Relaxed structures: Hf2GaN

A uniaxial stress strained Hf2GaN along [1-100]. Positive strain is tensile. Indices refer to the conventional cell of the ordered crystal (P63/mmc). The atoms and the rest of the lattice relaxed, so that the only stress is the imposed one.

Hf2GaN (P63/mmc), relaxed in GAM (VASP):
{"group": "P6_3/mmc", "cell": {"a": 3.183, "c": 14.221}, "sites": [["Ga", "2c", "1/3", "2/3", 0.25], ["Hf", "4f", "1/3", "2/3", 0.5905], ["N", "2a", 0, 0, 0]]}

Hf2GaN (P63/mmc), relaxed in HISS (our DFT code):
{"group": "P6_3/mmc", "cell": {"a": 3.197, "c": 13.817}, "sites": [["Ga", "2c", "1/3", "2/3", 0.25], ["Hf", "4f", "1/3", "2/3", 0.5913], ["N", "2a", 0, 0, 0]]}

Hf2GaN (P63/mmc), relaxed in HSE06 (our DFT code):
{"group": "P6_3/mmc", "cell": {"a": 3.205, "c": 13.873}, "sites": [["Ga", "2c", "1/3", "2/3", 0.25], ["Hf", "4f", "1/3", "2/3", 0.5909], ["N", "2a", 0, 0, 0]]}

Hf2GaN (P63/mmc), +0.5% uniaxial strain along [1-100], relaxed in r2SCAN (our DFT code):
{"group": "Cmcm", "cell": {"a": 3.202, "b": 5.578, "c": 13.812}, "sites": [["Ga", "4c", 0, 0.3345, 0.25], ["Hf", "8f", 0, 0.3334, 0.5913], ["N", "4a", 0, 0, 0]]}

Hf2GaN (P63/mmc), +0.5% uniaxial strain along [1-100], relaxed in PBEsol (our DFT code):
{"group": "Cmcm", "cell": {"a": 3.182, "b": 5.544, "c": 13.757}, "sites": [["Ga", "4c", 0, 0.3346, 0.25], ["Hf", "8f", 0, 0.3332, 0.5908], ["N", "4a", 0, 0, 0]]}

Hf2GaN (P63/mmc), +0.5% uniaxial strain along [1-100], relaxed in GAM (VASP):
{"group": "Cmcm", "cell": {"a": 3.18, "b": 5.54, "c": 14.2}, "sites": [["Ga", "4c", 0, 0.3347, 0.25], ["Hf", "8f", 0, 0.3334, 0.5905], ["N", "4a", 0, 0, 0]]}

Hf2GaN (P63/mmc), +0.5% uniaxial strain along [1-100], relaxed in HISS (our DFT code):
{"group": "Cmcm", "cell": {"a": 3.194, "b": 5.566, "c": 13.795}, "sites": [["Ga", "4c", 0, 0.3344, 0.25], ["Hf", "8f", 0, 0.3333, 0.5913], ["N", "4a", 0, 0, 0]]}

Hf2GaN (P63/mmc), +0.5% uniaxial strain along [1-100], relaxed in HSE06 (our DFT code):
{"group": "Cmcm", "cell": {"a": 3.202, "b": 5.58, "c": 13.852}, "sites": [["Ga", "4c", 0, 0.3344, 0.25], ["Hf", "8f", 0, 0.3333, 0.5909], ["N", "4a", 0, 0, 0]]}

Hf2GaN (P63/mmc), +1% uniaxial strain along [1-100], relaxed in r2SCAN (our DFT code):
{"group": "Cmcm", "cell": {"a": 3.199, "b": 5.605, "c": 13.791}, "sites": [["Ga", "4c", 0, 0.3356, 0.25], ["Hf", "8f", 0, 0.3334, 0.5913], ["N", "4a", 0, 0, 0]]}

Hf2GaN (P63/mmc), +1% uniaxial strain along [1-100], relaxed in PBEsol (our DFT code):
{"group": "Cmcm", "cell": {"a": 3.178, "b": 5.571, "c": 13.736}, "sites": [["Ga", "4c", 0, 0.3358, 0.25], ["Hf", "8f", 0, 0.3331, 0.5908], ["N", "4a", 0, 0, 0]]}

Hf2GaN (P63/mmc), +1% uniaxial strain along [1-100], relaxed in GAM (VASP):
{"group": "Cmcm", "cell": {"a": 3.178, "b": 5.568, "c": 14.178}, "sites": [["Ga", "4c", 0, 0.3359, 0.25], ["Hf", "8f", 0, 0.3334, 0.5905], ["N", "4a", 0, 0, 0]]}

Hf2GaN (P63/mmc), +1% uniaxial strain along [1-100], relaxed in HISS (our DFT code):
{"group": "Cmcm", "cell": {"a": 3.191, "b": 5.594, "c": 13.773}, "sites": [["Ga", "4c", 0, 0.3354, 0.25], ["Hf", "8f", 0, 0.3334, 0.5913], ["N", "4a", 0, 0, 0]]}

Hf2GaN (P63/mmc), +1% uniaxial strain along [1-100], relaxed in HSE06 (our DFT code):
{"group": "Cmcm", "cell": {"a": 3.199, "b": 5.608, "c": 13.831}, "sites": [["Ga", "4c", 0, 0.3355, 0.25], ["Hf", "8f", 0, 0.3333, 0.5909], ["N", "4a", 0, 0, 0]]}

Hf2GaN (P63/mmc), +1.5% uniaxial strain along [1-100], relaxed in r2SCAN (our DFT code):
{"group": "Cmcm", "cell": {"a": 3.195, "b": 5.633, "c": 13.771}, "sites": [["Ga", "4c", 0, 0.3367, 0.25], ["Hf", "8f", 0, 0.3335, 0.5913], ["N", "4a", 0, 0, 0]]}

Hf2GaN (P63/mmc), +1.5% uniaxial strain along [1-100], relaxed in PBEsol (our DFT code):
{"group": "Cmcm", "cell": {"a": 3.175, "b": 5.599, "c": 13.715}, "sites": [["Ga", "4c", 0, 0.337, 0.25], ["Hf", "8f", 0, 0.3331, 0.5908], ["N", "4a", 0, 0, 0]]}

Hf2GaN (P63/mmc), +1.5% uniaxial strain along [1-100], relaxed in GAM (VASP):
{"group": "Cmcm", "cell": {"a": 3.176, "b": 5.595, "c": 14.155}, "sites": [["Ga", "4c", 0, 0.3371, 0.25], ["Hf", "8f", 0, 0.3335, 0.5904], ["N", "4a", 0, 0, 0]]}

Hf2GaN (P63/mmc), +1.5% uniaxial strain along [1-100], relaxed in HISS (our DFT code):
{"group": "Cmcm", "cell": {"a": 3.189, "b": 5.621, "c": 13.75}, "sites": [["Ga", "4c", 0, 0.3364, 0.25], ["Hf", "8f", 0, 0.3335, 0.5913], ["N", "4a", 0, 0, 0]]}

Hf2GaN (P63/mmc), +1.5% uniaxial strain along [1-100], relaxed in HSE06 (our DFT code):
{"group": "Cmcm", "cell": {"a": 3.196, "b": 5.635, "c": 13.81}, "sites": [["Ga", "4c", 0, 0.3365, 0.25], ["Hf", "8f", 0, 0.3334, 0.5909], ["N", "4a", 0, 0, 0]]}

Hf2GaN (P63/mmc), +1.5% uniaxial strain along [1-100], other dimensions held, relaxed in r2SCAN (our DFT code):
{"group": "Cmcm", "cell": {"a": 3.204, "b": 5.633, "c": 13.836}, "sites": [["Ga", "4c", 0, 0.336, 0.25], ["Hf", "8f", 0, 0.3335, 0.591], ["N", "4a", 0, 0, 0]]}

Hf2GaN (P63/mmc), +1.5% uniaxial strain along [1-100], other dimensions held, relaxed in PBEsol (our DFT code):
{"group": "Cmcm", "cell": {"a": 3.185, "b": 5.599, "c": 13.779}, "sites": [["Ga", "4c", 0, 0.3363, 0.25], ["Hf", "8f", 0, 0.3331, 0.5906], ["N", "4a", 0, 0, 0]]}

Hf2GaN (P63/mmc), +1.5% uniaxial strain along [1-100], other dimensions held, relaxed in GAM (VASP):
{"group": "Cmcm", "cell": {"a": 3.183, "b": 5.595, "c": 14.223}, "sites": [["Ga", "4c", 0, 0.3366, 0.25], ["Hf", "8f", 0, 0.3335, 0.5902], ["N", "4a", 0, 0, 0]]}

Hf2GaN (P63/mmc), +1.5% uniaxial strain along [1-100], other dimensions held, relaxed in HISS (our DFT code):
{"group": "Cmcm", "cell": {"a": 3.198, "b": 5.621, "c": 13.814}, "sites": [["Ga", "4c", 0, 0.3358, 0.25], ["Hf", "8f", 0, 0.3335, 0.5911], ["N", "4a", 0, 0, 0]]}

Hf2GaN (P63/mmc), +1.5% uniaxial strain along [1-100], other dimensions held, relaxed in HSE06 (our DFT code):
{"group": "Cmcm", "cell": {"a": 3.206, "b": 5.635, "c": 13.872}, "sites": [["Ga", "4c", 0, 0.3359, 0.25], ["Hf", "8f", 0, 0.3334, 0.5907], ["N", "4a", 0, 0, 0]]}
